Relaxed point defects in RuTa4 (I4/m)

Each is one defect in a periodic cell, named by the atoms that it adds and removes. Nearby atoms may have rearranged, and its site needn't be the most stable one. Unless it was free, the lattice is the bulk crystal's, which may come from another functional.

One Ta vacancy (Ru12Ta47), relaxed in r2SCAN:
59
Lattice="-7.2914 7.2914 0 7.2914 0 9.6008 14.5828 14.5828 19.2015" pbc="T T T"
Ta -0.679 2.168 1.573
Ta 1.507 2.947 3.227
Ta -1.485 4.347 3.194
Ru 3.64 3.646 4.815
Ta 0.691 5.138 4.811
Ta -2.143 6.582 4.81
Ta 4.347 1.504 6.405
Ta 2.94 5.798 6.404
Ru 0.001 7.297 6.417
Ru 3.644 3.646 8.001
Ta 5.125 6.615 7.999
Ta 2.102 8.015 8.029
Ta -0.686 9.476 8.022
Ta 5.738 4.38 9.608
Ta 2.928 5.823 9.601
Ta 4.296 8.908 9.566
Ru 1.316 10.184 9.607
Ru 0.005 14.557 9.604
Ta 8.014 5.09 11.188
Ta 5.137 6.61 11.199
Ta 2.14 8.047 11.178
Ta 6.589 9.429 11.189
Ru 3.683 10.938 11.27
Ru 7.295 7.282 12.802
Ta 4.347 8.785 12.802
Ta 8.787 10.235 12.791
Ta 5.798 11.638 12.793
Ta 2.949 13.083 12.803
Ta 9.432 7.997 14.408
Ta 6.599 9.435 14.405
Ta 8.001 12.427 14.405
Ta 5.145 13.886 14.4
Ta 11.601 8.833 16.025
Ta 8.87 10.269 16.018
Ta 5.802 11.644 16.003
Ta 10.269 13.03 16.027
Ru 7.302 14.564 16.004
Ta 7.97 12.39 17.631
Ta 12.459 13.917 17.606
Ta 9.45 15.239 17.606
Ta 6.629 16.689 17.606
Ta 13.047 11.604 19.181
Ta 10.278 12.949 19.174
Ru 14.574 14.567 19.211
Ta 11.64 16.086 19.205
Ta 8.802 17.52 19.201
Ta 15.287 12.444 20.794
Ta 12.429 13.882 20.795
Ta 9.438 15.25 20.791
Ru 10.936 18.228 20.804
Ru 14.587 14.588 22.39
Ta 11.631 16.074 22.39
Ta 10.239 20.384 22.394
Ta 16.733 15.273 24
Ta 13.875 16.723 24.002
Ru 10.932 18.225 23.963
Ta 16.086 17.521 25.604
Ta 13.011 18.884 25.644
Ta 15.273 19.719 27.2

One Ru vacancy (Ru11Ta48), relaxed in r2SCAN:
59
Lattice="-7.2914 7.2914 0 7.2914 0 9.6008 14.5828 14.5828 19.2015" pbc="T T T"
Ta -0.666 2.088 1.57
Ta 1.499 2.938 3.197
Ta -1.495 4.337 3.194
Ru 3.646 3.646 4.8
Ta 0.701 5.14 4.797
Ta -2.152 6.591 4.797
Ta 4.353 1.499 6.403
Ta 2.938 5.792 6.403
Ru 0 7.291 6.363
Ru 3.646 3.646 7.996
Ta 5.15 6.586 7.997
Ta 2.088 7.958 8.031
Ta -0.666 9.38 8.031
Ta 5.813 4.331 9.601
Ta 2.98 5.759 9.601
Ru 7.291 7.291 9.601
Ta 4.331 8.77 9.601
Ta 1.533 10.272 9.601
Ta 7.997 5.15 11.204
Ta 5.15 6.586 11.204
Ta 2.088 7.958 11.171
Ta 6.586 9.432 11.204
Ru 3.646 10.937 11.206
Ru 7.291 7.291 12.803
Ta 4.337 8.786 12.795
Ta 8.786 10.245 12.795
Ta 5.792 11.644 12.798
Ta 2.954 13.088 12.795
Ta 9.443 7.992 14.398
Ta 6.591 9.443 14.398
Ru 10.937 10.937 14.401
Ta 7.992 12.431 14.404
Ta 5.14 13.882 14.404
Ta 11.629 8.786 16.007
Ta 8.791 10.23 16.004
Ta 5.796 11.629 16.007
Ta 10.245 13.088 16.007
Ru 7.291 14.583 15.999
Ru 10.937 10.937 17.597
Ta 7.997 12.442 17.598
Ta 12.494 13.917 17.631
Ta 9.432 15.289 17.598
Ta 6.586 16.724 17.598
Ta 13.05 11.602 19.202
Ta 10.251 13.104 19.202
Ta 11.602 16.115 19.202
Ta 8.77 17.543 19.202
Ta 15.249 12.494 20.772
Ta 12.494 13.917 20.772
Ta 9.432 15.289 20.805
Ru 10.937 18.228 20.806
Ru 14.583 14.583 22.439
Ta 11.644 16.082 22.399
Ta 10.23 20.375 22.399
Ta 16.734 15.283 24.005
Ta 13.882 16.734 24.005
Ta 16.078 17.537 25.608
Ta 13.084 18.936 25.605
Ta 15.249 19.786 27.232
